Relaxed structures from a DFT study of the Σ19 (331)[1-10] symmetric tilt grain boundary in CsCl-type RhAl

They can include metastable forms and reference structures, such as a clean host or a free molecule. Learned potentials proposed many of the starting structures, and made any amorphous part.

One form of the boundary (34 Al and 34 Rh atoms), relaxed in r2SCAN:
68
Lattice="4.2123 0 0 2.1061 9.1805 0 0 0 24.1334" pbc="T T T"
Rh 5.265 6.084 0.234
Al 3.159 4.623 0.579
Rh 1.053 3.164 0.877
Al 3.159 1.703 1.242
Rh 1.053 0.256 1.558
Al 5.265 8.011 1.924
Rh 3.159 6.603 2.262
Al 5.265 5.13 2.618
Rh 3.159 3.635 2.898
Al 1.053 2.157 3.301
Rh 3.159 0.739 3.569
Al 3.159 8.67 4.289
Rh 5.265 7.173 4.381
Al 3.159 5.701 4.525
Rh 1.053 4.097 4.83
Al 3.159 2.47 5.26
Rh 3.159 4.511 6.556
Al 5.265 5.926 6.579
Rh 3.159 7.483 6.613
Al 5.265 8.991 6.577
Rh 1.053 1.203 7.429
Al 3.159 2.554 7.952
Rh 1.053 4.062 8.325
Al 3.159 5.598 8.648
Rh 5.265 7.043 8.83
Al 3.159 8.486 9.031
Rh 3.159 0.673 9.541
Al 1.053 2.109 9.862
Rh 3.159 3.589 10.309
Al 5.265 5.057 10.577
Rh 3.159 6.532 10.921
Al 5.265 7.956 11.249
Rh 1.053 0.207 11.569
Al 3.159 1.639 11.914
Rh 1.053 3.097 12.301
Al 3.159 4.557 12.646
Rh 5.265 6.017 12.943
Al 3.159 7.478 13.309
Rh 5.265 8.924 13.624
Al 1.053 1.169 13.99
Rh 3.159 2.578 14.329
Al 1.053 4.051 14.684
Rh 3.159 5.546 14.964
Al 5.265 7.023 15.368
Rh 3.159 8.442 15.636
Al 3.159 0.51 16.356
Rh 1.053 2.007 16.448
Al 3.159 3.479 16.591
Rh 5.265 5.084 16.897
Al 3.159 6.711 17.326
Al 1.053 0.19 18.643
Al 1.053 3.254 18.645
Rh 3.159 4.669 18.623
Rh 3.159 1.697 18.68
Rh 5.265 7.977 19.495
Al 3.159 6.626 20.019
Rh 5.265 5.118 20.391
Al 3.159 3.583 20.715
Rh 1.053 2.138 20.897
Al 3.159 0.695 21.098
Rh 3.159 8.508 21.607
Al 5.265 7.072 21.928
Rh 3.159 5.592 22.376
Al 1.053 4.123 22.643
Rh 3.159 2.648 22.987
Al 1.053 1.224 23.316
Rh 5.265 8.974 23.636
Al 3.159 7.541 23.98

One form of the boundary (36 Al and 36 Rh atoms), relaxed in r2SCAN:
72
Lattice="4.2123 0 0 2.1061 9.1805 0 0 0 25.5703" pbc="T T T"
Al 3.159 7.49 0.225
Rh 5.265 6.039 0.583
Al 3.159 4.591 0.925
Rh 1.053 3.145 1.277
Al 3.159 1.684 1.626
Rh 1.053 0.227 1.936
Al 5.265 7.969 2.317
Rh 3.159 6.533 2.639
Al 5.265 5.126 2.971
Rh 3.159 3.654 3.3
Al 1.053 2.154 3.637
Rh 3.159 0.706 3.937
Al 3.159 8.41 4.394
Rh 5.265 7.032 4.75
Al 3.159 5.655 5.106
Rh 1.053 4.155 5.26
Al 3.159 2.557 5.639
Rh 1.053 1.114 5.92
Rh 3.159 7.582 6.888
Al 3.159 0.009 7.26
Al 1.053 3.05 7.333
Rh 3.159 4.519 7.323
Al 5.265 6.117 7.318
Rh 1.053 1.055 8.692
Al 3.159 2.532 8.991
Rh 1.053 4.196 9.377
Al 3.159 5.686 9.52
Rh 5.265 7.045 9.938
Al 3.159 8.418 10.28
Rh 3.159 0.702 10.7
Al 1.053 2.155 10.976
Rh 3.159 3.651 11.333
Al 5.265 5.129 11.675
Rh 3.159 6.533 12.015
Al 5.265 7.972 12.342
Rh 1.053 0.24 12.715
Al 3.159 1.69 13.01
Rh 1.053 3.141 13.368
Al 3.159 4.589 13.71
Rh 5.265 6.036 14.063
Al 3.159 7.496 14.411
Rh 5.265 8.954 14.721
Al 1.053 1.211 15.102
Rh 3.159 2.648 15.424
Al 1.053 4.054 15.757
Rh 3.159 5.527 16.085
Al 5.265 7.026 16.422
Rh 3.159 8.475 16.722
Al 3.159 0.771 17.179
Rh 1.053 2.148 17.535
Al 3.159 3.525 17.891
Rh 5.265 5.025 18.045
Al 3.159 6.624 18.424
Rh 5.265 8.066 18.705
Rh 3.159 1.599 19.673
Al 3.159 9.172 20.045
Al 1.053 3.063 20.103
Rh 3.159 4.662 20.108
Al 5.265 6.131 20.119
Rh 5.265 8.125 21.477
Al 3.159 6.648 21.776
Rh 5.265 4.985 22.162
Al 3.159 3.494 22.305
Rh 1.053 2.136 22.723
Al 3.159 0.762 23.065
Rh 3.159 8.479 23.485
Al 5.265 7.025 23.761
Rh 3.159 5.53 24.118
Al 1.053 4.052 24.46
Rh 3.159 2.648 24.8
Al 1.053 1.208 25.128
Rh 5.265 8.941 25.5

One form of the boundary (72 Al and 72 Rh atoms), relaxed in r2SCAN:
144
Lattice="8.4246 0 0 2.1061 9.1805 0 0 0 25.4478" pbc="T T T"
Rh 4.224 3.155 0.296
Rh 8.414 3.161 0.302
Al 2.104 1.712 0.643
Al 6.322 1.716 0.648
Rh 4.215 0.277 0.978
Rh 8.423 0.278 0.989
Al 4.21 8.004 1.374
Al 8.428 8.008 1.376
Rh 6.316 6.548 1.613
Rh 2.108 6.582 1.624
Al 4.205 5.095 1.983
Al 8.432 5.101 1.985
Rh 2.107 3.629 2.275
Rh 6.317 3.62 2.332
Al 4.199 2.205 2.755
Al 8.439 2.213 2.76
Rh 2.094 0.784 3.04
Rh 6.333 0.801 3.053
Al 6.318 8.53 3.335
Al 2.108 8.497 3.493
Rh 4.176 7.026 3.689
Rh 8.461 7.043 3.685
Al 6.318 5.512 3.92
Al 2.107 5.569 3.897
Rh 4.164 4.124 4.317
Rh 8.471 4.15 4.308
Rh 4.195 1.348 5.22
Rh 8.442 1.373 5.219
Al 6.322 2.92 5.294
Al 4.238 9.04 5.313
Al 8.394 9.049 5.316
Rh 6.317 7.419 5.463
Al 2.098 3.11 5.56
Al 4.908 5.376 6.211
Al 7.723 5.379 6.215
Rh 2.11 5.645 6.228
Rh 4.117 7.459 7.137
Rh 8.519 7.465 7.135
Al 2.108 8.863 7.158
Al 6.317 8.944 7.319
Rh 6.328 1.266 7.45
Rh 2.097 1.25 7.457
Al 4.231 2.722 7.628
Al 8.407 2.718 7.649
Rh 6.315 4.156 8.151
Rh 2.11 4.011 8.314
Al 4.145 5.51 8.685
Al 8.494 5.513 8.684
Rh 2.105 6.978 9.02
Rh 6.321 6.985 8.985
Al 4.212 8.466 9.313
Al 8.425 8.469 9.312
Rh 8.419 0.746 9.564
Rh 4.217 0.755 9.597
Al 2.098 2.152 9.913
Al 6.324 2.204 9.853
Rh 4.228 3.582 10.308
Rh 8.407 3.589 10.298
Al 2.107 5.037 10.646
Al 6.316 5.042 10.606
Rh 4.215 6.501 11.02
Rh 8.421 6.5 11.028
Al 6.318 7.944 11.286
Al 2.105 7.956 11.304
Rh 2.107 0.232 11.667
Rh 6.316 0.237 11.661
Al 4.216 1.672 11.997
Al 8.42 1.659 11.976
Rh 2.097 3.104 12.332
Rh 6.326 3.106 12.323
Al 4.217 4.569 12.686
Al 8.419 4.562 12.683
Rh 2.117 6.02 13.026
Rh 6.307 6.025 13.02
Al 4.209 7.465 13.372
Al 8.427 7.469 13.367
Rh 2.108 8.902 13.713
Rh 6.316 8.904 13.702
Al 2.103 1.172 14.1
Al 6.321 1.176 14.098
Rh 4.214 2.633 14.337
Rh 8.423 2.599 14.348
Al 2.099 4.079 14.709
Al 6.325 4.086 14.707
Rh 8.423 5.552 14.998
Rh 4.214 5.561 15.056
Al 2.092 6.968 15.484
Al 6.332 6.976 15.479
Rh 4.198 8.379 15.777
Rh 8.437 8.396 15.764
Al 4.213 0.65 16.059
Al 8.422 0.683 16.217
Rh 2.069 2.138 16.409
Rh 6.355 2.155 16.413
Al 8.424 3.612 16.621
Al 4.213 3.669 16.643
Rh 2.06 5.031 17.032
Rh 6.367 5.057 17.041
Rh 2.088 7.808 17.943
Rh 6.335 7.833 17.944
Al 2.136 0.132 18.04
Al 6.293 0.14 18.037
Al 4.209 6.26 18.017
Rh 4.214 1.761 18.187
Al 8.433 6.07 18.284
Al 2.807 3.802 18.939
Al 5.623 3.804 18.934
Rh 8.421 3.536 18.952
Al 8.423 0.317 19.882
Rh 2.012 1.715 19.859
Rh 6.414 1.722 19.861
Al 4.214 0.236 20.043
Rh 4.203 7.914 20.173
Rh 8.434 7.93 20.181
Al 2.124 6.462 20.373
Al 6.3 6.459 20.352
Rh 4.216 5.025 20.875
Rh 8.42 5.17 21.038
Al 2.037 3.667 21.408
Al 6.386 3.67 21.409
Rh 4.21 2.196 21.709
Rh 8.426 2.202 21.744
Al 2.106 0.711 22.036
Al 6.319 0.715 22.037
Rh 2.111 8.434 22.288
Rh 6.314 8.425 22.321
Al 4.206 6.976 22.577
Al 8.433 7.028 22.637
Rh 2.124 5.591 23.022
Rh 6.303 5.599 23.032
Al 4.215 4.138 23.33
Al 8.424 4.143 23.37
Rh 6.315 2.679 23.744
Rh 2.11 2.681 23.752
Al 4.212 1.237 24.01
Al 8.426 1.224 24.028
Rh 4.215 8.944 24.385
Rh 8.424 8.948 24.391
Al 2.111 7.521 24.7
Al 6.315 7.508 24.721
Rh 4.204 6.074 25.047
Rh 8.434 6.077 25.056
Al 2.112 4.618 25.407
Al 6.314 4.612 25.41

One form of the boundary (36 Al and 36 Rh atoms), relaxed in r2SCAN:
72
Lattice="4.2123 0 0 2.1061 9.1805 0 0 0 25.5086" pbc="T T T"
Rh 5.265 7.521 0.213
Al 3.159 6.079 0.548
Rh 5.265 4.622 0.895
Al 3.159 3.168 1.261
Rh 1.053 1.726 1.557
Al 3.159 0.268 1.903
Rh 3.159 7.994 2.242
Al 5.265 6.567 2.614
Rh 3.159 5.147 2.935
Al 1.053 3.678 3.303
Rh 3.159 2.189 3.58
Al 1.053 0.714 3.979
Rh 5.265 8.478 4.243
Al 3.159 7.235 4.978
Rh 5.265 5.729 5.059
Al 3.159 4.255 5.207
Rh 1.053 2.651 5.513
Al 3.159 1.021 5.939
Rh 3.159 3.063 7.237
Al 1.053 4.48 7.261
Rh 3.159 6.036 7.299
Al 5.265 7.546 7.256
Rh 3.159 8.926 8.132
Al 3.159 1.097 8.629
Rh 1.053 2.609 8.999
Al 3.159 4.147 9.332
Rh 5.265 5.591 9.52
Al 3.159 7.034 9.724
Rh 5.265 8.405 10.241
Al 1.053 0.659 10.552
Rh 3.159 2.137 10.979
Al 1.053 3.603 11.25
Rh 3.159 5.077 11.619
Al 5.265 6.504 11.928
Rh 3.159 7.932 12.265
Al 3.159 0.202 12.621
Rh 1.053 1.66 12.968
Al 3.159 3.102 13.303
Rh 1.053 4.558 13.65
Al 3.159 6.012 14.015
Rh 5.265 7.454 14.312
Al 3.159 8.913 14.657
Rh 3.159 1.187 14.996
Al 1.053 2.614 15.368
Rh 3.159 4.033 15.689
Al 5.265 5.502 16.057
Rh 3.159 6.991 16.334
Al 5.265 8.467 16.733
Rh 1.053 0.702 16.997
Al 3.159 1.946 17.732
Rh 1.053 3.452 17.814
Al 3.159 4.926 17.962
Rh 5.265 6.529 18.268
Al 3.159 8.159 18.694
Al 1.053 1.634 20.01
Al 5.265 4.701 20.015
Rh 3.159 6.118 19.992
Rh 3.159 3.144 20.053
Rh 3.159 0.255 20.886
Al 3.159 8.083 21.383
Rh 5.265 6.572 21.753
Al 3.159 5.034 22.086
Rh 1.053 3.59 22.274
Al 3.159 2.147 22.478
Rh 1.053 0.775 22.995
Al 5.265 8.521 23.306
Rh 3.159 7.043 23.733
Al 5.265 5.577 24.005
Rh 3.159 4.104 24.374
Al 1.053 2.676 24.682
Rh 3.159 1.248 25.019
Al 3.159 8.978 25.375

One form of the boundary (70 Al and 70 Rh atoms), relaxed in r2SCAN:
140
Lattice="8.4246 0 0 2.1061 9.1805 0 0 0 24.7445" pbc="T T T"
Al 2.129 4.617 0
Rh 4.237 3.156 0.343
Rh 8.454 3.161 0.339
Al 2.125 1.744 0.698
Al 6.351 1.698 0.669
Rh 4.233 0.294 0.993
Rh 8.454 0.283 1.022
Al 8.463 8.015 1.332
Al 4.225 8.011 1.35
Rh 6.342 6.552 1.59
Rh 2.136 6.552 1.687
Al 4.221 5.081 2.03
Al 8.474 5.076 2.038
Rh 6.341 3.613 2.352
Rh 2.135 3.665 2.422
Al 4.223 2.234 2.773
Al 8.461 2.253 2.799
Rh 2.115 0.779 3.079
Rh 6.354 0.784 3.061
Al 6.341 8.508 3.32
Al 2.135 8.447 3.482
Rh 4.262 6.999 3.628
Rh 8.438 7.022 3.606
Al 6.394 5.552 3.863
Al 2.128 5.654 4.313
Rh 4.254 4.175 4.43
Rh 8.43 4.194 4.442
Al 6.345 2.75 5.011
Rh 4.224 1.275 5.106
Rh 8.441 1.277 5.139
Al 2.112 2.817 5.062
Al 8.423 8.853 5.344
Al 4.255 8.821 5.362
Rh 6.366 7.384 5.503
Rh 9.214 6.641 6.219
Al 5.621 5.265 6.259
Rh 3.472 6.587 6.283
Al 2.1 8.737 6.965
Al 6.316 9.071 7.139
Rh 2.093 1.316 7.226
Al 4.202 2.851 7.23
Rh 6.329 1.29 7.251
Al 8.416 2.808 7.279
Rh 2.069 4.198 7.875
Rh 6.316 4.04 8.12
Al 8.344 5.535 8.204
Al 4.154 5.513 8.393
Rh 6.265 6.978 8.569
Rh 2.074 6.956 8.703
Al 4.162 8.41 8.841
Al 8.416 8.391 8.844
Rh 4.183 0.738 9.335
Rh 8.412 0.724 9.256
Al 2.068 2.228 9.552
Al 6.31 2.113 9.652
Rh 4.173 3.576 9.999
Rh 8.414 3.594 9.986
Al 2.064 5.022 10.3
Al 6.301 5.074 10.351
Rh 4.185 6.511 10.696
Rh 8.392 6.504 10.673
Al 6.293 7.938 10.939
Al 2.077 7.969 10.985
Rh 2.078 0.225 11.314
Rh 6.296 0.205 11.337
Al 4.182 1.658 11.673
Al 8.405 1.668 11.673
Rh 2.07 3.114 12.014
Rh 6.302 3.115 12.01
Al 4.182 4.573 12.348
Al 8.401 4.564 12.373
Rh 2.077 6.02 12.711
Rh 6.294 6.024 12.716
Al 4.18 7.483 13.041
Al 8.406 7.437 13.07
Rh 2.077 8.898 13.394
Rh 6.298 8.886 13.365
Al 2.068 1.165 13.704
Al 6.306 1.169 13.722
Rh 4.189 2.629 13.962
Rh 8.394 2.629 14.059
Al 2.057 4.105 14.41
Al 6.309 4.099 14.403
Rh 4.19 5.568 14.724
Rh 8.396 5.515 14.794
Al 6.307 6.946 15.146
Al 2.07 6.927 15.171
Rh 4.177 8.397 15.433
Rh 8.416 8.402 15.451
Al 4.19 0.673 15.692
Al 8.396 0.734 15.855
Rh 2.093 2.159 15.978
Rh 6.269 2.181 16
Al 4.137 3.629 16.235
Al 8.403 3.527 16.685
Rh 2.101 4.986 16.814
Rh 6.277 5.005 16.802
Al 4.186 6.431 17.384
Al 8.419 6.364 17.434
Rh 2.09 7.903 17.511
Rh 6.307 7.906 17.479
Al 2.108 0.328 17.717
Al 6.276 0.36 17.735
Rh 4.165 1.797 17.875
Rh 1.317 2.54 18.592
Al 4.91 3.915 18.632
Rh 7.059 2.593 18.656
Al 8.431 0.443 19.337
Al 4.214 0.11 19.511
Al 6.329 6.33 19.602
Rh 4.202 7.891 19.623
Rh 8.438 7.864 19.598
Al 2.115 6.373 19.652
Rh 8.461 4.983 20.247
Rh 4.215 5.141 20.492
Al 2.187 3.645 20.577
Al 6.377 3.667 20.765
Rh 4.266 2.203 20.941
Rh 8.457 2.224 21.075
Al 2.115 0.79 21.216
Al 6.368 0.771 21.213
Rh 2.118 8.457 21.628
Rh 6.348 8.443 21.707
Al 8.462 6.953 21.924
Al 4.22 7.068 22.025
Rh 2.117 5.586 22.358
Rh 6.357 5.604 22.372
Al 4.23 4.107 22.723
Al 8.467 4.159 22.673
Rh 2.138 2.677 23.045
Rh 6.345 2.67 23.068
Al 4.237 1.243 23.312
Al 8.454 1.211 23.357
Rh 4.235 8.976 23.709
Rh 8.453 8.955 23.686
Al 2.126 7.512 24.045
Al 6.349 7.522 24.045
Rh 4.228 6.066 24.382
Rh 8.46 6.067 24.386
Al 6.349 4.608 24.72

The cleaved cell (36 Al and 36 Rh atoms), relaxed in r2SCAN:
72
Lattice="4.2123 0 0 2.1061 9.1805 0 0 0 38.5086" pbc="T T F"
Rh 3.161 3.265 7.044
Al 1.055 4.569 7.246
Rh 3.161 6.064 7.693
Al 5.267 7.515 7.887
Rh 3.161 8.934 8.34
Al 3.161 1.219 8.474
Rh 1.055 2.626 8.976
Al 3.161 4.094 9.286
Rh 5.267 5.564 9.678
Al 3.161 7.025 9.958
Rh 5.267 8.455 10.352
Al 1.055 0.717 10.618
Rh 3.161 2.155 11.011
Al 1.055 3.595 11.293
Rh 3.161 5.066 11.693
Al 5.267 6.517 12.021
Rh 3.161 7.961 12.369
Al 3.161 0.232 12.709
Rh 1.055 1.675 13.037
Al 3.161 3.111 13.36
Rh 1.055 4.558 13.724
Al 3.161 6.013 14.078
Rh 5.267 7.464 14.396
Al 3.161 8.925 14.744
Rh 3.161 1.2 15.075
Al 1.055 2.622 15.441
Rh 3.161 4.038 15.765
Al 5.267 5.505 16.124
Rh 3.161 6.994 16.41
Al 5.267 8.469 16.811
Rh 1.055 0.705 17.081
Al 3.161 1.954 17.799
Rh 1.055 3.451 17.892
Al 3.161 4.925 18.037
Rh 5.267 6.522 18.34
Al 3.161 8.149 18.77
Al 1.055 1.623 20.08
Rh 3.161 3.133 20.134
Al 5.267 4.693 20.095
Rh 3.161 6.11 20.072
Rh 3.161 0.248 20.984
Al 3.161 8.073 21.468
Rh 5.267 6.559 21.841
Al 3.161 5.019 22.163
Rh 1.055 3.569 22.348
Al 3.161 2.133 22.574
Rh 1.055 0.757 23.09
Al 5.267 8.504 23.402
Rh 3.161 7.024 23.821
Al 5.267 5.558 24.09
Rh 3.161 4.08 24.438
Al 1.055 2.655 24.772
Rh 3.161 1.227 25.123
Al 3.161 8.963 25.47
Rh 5.267 7.504 25.815
Al 3.161 6.059 26.155
Rh 1.055 4.596 26.461
Al 3.161 3.158 26.825
Rh 1.055 1.711 27.177
Al 3.161 0.244 27.532
Rh 3.161 7.995 27.843
Al 5.267 6.546 28.211
Rh 3.161 5.091 28.487
Al 1.055 3.677 28.886
Rh 3.161 2.203 29.154
Al 1.055 0.701 29.671
Rh 5.267 8.492 29.878
Al 3.161 7.074 30.388
Rh 5.267 5.621 30.486
Al 3.161 4.218 30.974
Rh 1.055 2.712 31.141
Al 3.161 1.275 31.464
